Relaxed structures from a DFT study of atomic F adsorbed on Mo(111)

They can include metastable forms and reference structures, such as a clean host or a free molecule. Learned potentials proposed many of the starting structures, and made any amorphous part.

A slab (FMo84), relaxed in rev-vdW-DF2 with the first 42 atoms held:
85
Lattice="11.7814 0 0 -5.8907 10.203 0 0 0 25" pbc="T T F"
Mo 9.257 0.486 6
Mo 1.683 1.943 6
Mo 5.891 3.401 6
Mo -1.683 4.859 6
Mo 2.525 6.316 6
Mo 6.732 7.774 6
Mo -0.841 9.231 6
Mo 6.732 0.972 6.909
Mo -0.841 2.429 6.909
Mo 3.366 3.887 6.909
Mo 7.574 5.344 6.909
Mo 0 6.802 6.909
Mo 4.208 8.26 6.909
Mo -3.366 9.717 6.909
Mo 0 0 7.818
Mo 4.208 1.458 7.818
Mo 8.415 2.915 7.818
Mo 0.842 4.373 7.818
Mo 5.049 5.83 7.818
Mo -2.525 7.288 7.818
Mo 1.683 8.745 7.818
Mo 9.257 0.486 8.727
Mo 1.683 1.943 8.727
Mo 5.891 3.401 8.727
Mo -1.683 4.859 8.727
Mo 2.525 6.316 8.727
Mo 6.732 7.774 8.727
Mo -0.841 9.231 8.727
Mo 6.732 0.972 9.636
Mo -0.841 2.429 9.636
Mo 3.366 3.887 9.636
Mo 7.574 5.344 9.636
Mo 0 6.802 9.636
Mo 4.208 8.26 9.636
Mo -3.366 9.717 9.636
Mo 0 0 10.545
Mo 4.208 1.458 10.545
Mo 8.415 2.915 10.545
Mo 0.842 4.373 10.545
Mo 5.049 5.83 10.545
Mo -2.525 7.288 10.545
Mo 1.683 8.745 10.545
Mo 9.247 0.487 11.46
Mo 1.69 1.952 11.461
Mo 5.891 3.401 11.467
Mo -1.682 4.858 11.47
Mo 2.527 6.319 11.469
Mo 6.737 7.765 11.461
Mo -0.843 9.232 11.468
Mo 6.731 0.968 12.405
Mo -0.843 2.421 12.399
Mo 3.365 3.882 12.406
Mo 7.571 5.339 12.407
Mo -0.002 6.797 12.407
Mo 4.208 8.256 12.4
Mo -3.371 9.713 12.399
Mo 5.886 10.201 13.204
Mo 4.2 1.453 13.293
Mo 8.417 2.912 13.293
Mo 0.83 4.367 13.292
Mo 5.042 5.835 13.292
Mo -2.531 7.293 13.292
Mo 1.685 8.742 13.293
Mo 9.29 0.475 14.281
Mo 1.652 1.909 14.277
Mo 5.884 3.399 14.297
Mo -1.695 4.865 14.298
Mo 2.509 6.304 14.295
Mo 6.712 7.809 14.283
Mo -0.836 9.229 14.293
Mo 6.738 0.969 15.02
Mo -0.837 2.39 15.024
Mo 3.353 3.874 15.018
Mo 7.561 5.35 15.02
Mo -0.007 6.799 15.029
Mo 4.225 8.281 15.027
Mo -3.405 9.722 15.024
Mo 4.2 1.453 15.738
Mo 8.406 2.912 15.737
Mo 0.829 4.364 15.736
Mo 5.038 5.824 15.737
Mo -2.535 7.288 15.736
Mo 1.676 8.741 15.738
Mo 5.879 10.196 15.917
F 11.771 0 17.808

A slab (FMo84), relaxed in rev-vdW-DF2 with the first 42 atoms held:
85
Lattice="11.7814 0 0 -5.8907 10.203 0 0 0 25" pbc="T T F"
Mo 9.257 0.486 6
Mo 1.683 1.943 6
Mo 5.891 3.401 6
Mo -1.683 4.859 6
Mo 2.525 6.316 6
Mo 6.732 7.774 6
Mo -0.841 9.231 6
Mo 6.732 0.972 6.909
Mo -0.841 2.429 6.909
Mo 3.366 3.887 6.909
Mo 7.574 5.344 6.909
Mo 0 6.802 6.909
Mo 4.208 8.26 6.909
Mo -3.366 9.717 6.909
Mo 0 0 7.818
Mo 4.208 1.458 7.818
Mo 8.415 2.915 7.818
Mo 0.842 4.373 7.818
Mo 5.049 5.83 7.818
Mo -2.525 7.288 7.818
Mo 1.683 8.745 7.818
Mo 9.257 0.486 8.727
Mo 1.683 1.943 8.727
Mo 5.891 3.401 8.727
Mo -1.683 4.859 8.727
Mo 2.525 6.316 8.727
Mo 6.732 7.774 8.727
Mo -0.841 9.231 8.727
Mo 6.732 0.972 9.636
Mo -0.841 2.429 9.636
Mo 3.366 3.887 9.636
Mo 7.574 5.344 9.636
Mo 0 6.802 9.636
Mo 4.208 8.26 9.636
Mo -3.366 9.717 9.636
Mo 0 0 10.545
Mo 4.208 1.458 10.545
Mo 8.415 2.915 10.545
Mo 0.842 4.373 10.545
Mo 5.049 5.83 10.545
Mo -2.525 7.288 10.545
Mo 1.683 8.745 10.545
Mo 9.254 0.49 11.465
Mo 1.685 1.944 11.466
Mo 5.892 3.4 11.468
Mo -1.682 4.858 11.467
Mo 2.524 6.318 11.465
Mo 6.732 7.774 11.464
Mo -0.841 9.234 11.466
Mo 6.724 0.98 12.389
Mo -0.844 2.426 12.396
Mo 3.368 3.879 12.399
Mo 7.57 5.338 12.401
Mo 0.004 6.802 12.401
Mo 4.201 8.254 12.4
Mo -3.367 9.714 12.397
Mo 4.216 1.458 13.303
Mo 8.401 2.908 13.303
Mo 0.837 4.372 13.288
Mo 5.044 5.833 13.293
Mo -2.527 7.279 13.292
Mo 1.672 8.76 13.296
Mo 5.887 10.195 13.29
Mo 9.238 0.484 14.248
Mo 1.683 1.938 14.288
Mo 5.889 3.38 14.299
Mo -1.696 4.851 14.284
Mo 2.519 6.315 14.279
Mo 6.728 7.774 14.284
Mo -0.84 9.237 14.255
Mo -0.848 2.413 15.013
Mo 3.36 3.888 15.023
Mo 7.562 5.343 15.024
Mo 0.013 6.816 15.023
Mo 4.176 8.262 15.025
Mo -3.363 9.704 15.018
Mo 6.726 0.97 15.096
Mo 11.774 0 15.736
Mo 0.834 4.367 15.736
Mo 5.04 5.829 15.741
Mo -2.535 7.28 15.739
Mo 4.126 1.469 15.762
Mo 8.455 2.971 15.761
Mo 1.674 8.749 15.791
F 7.028 0.116 17.082
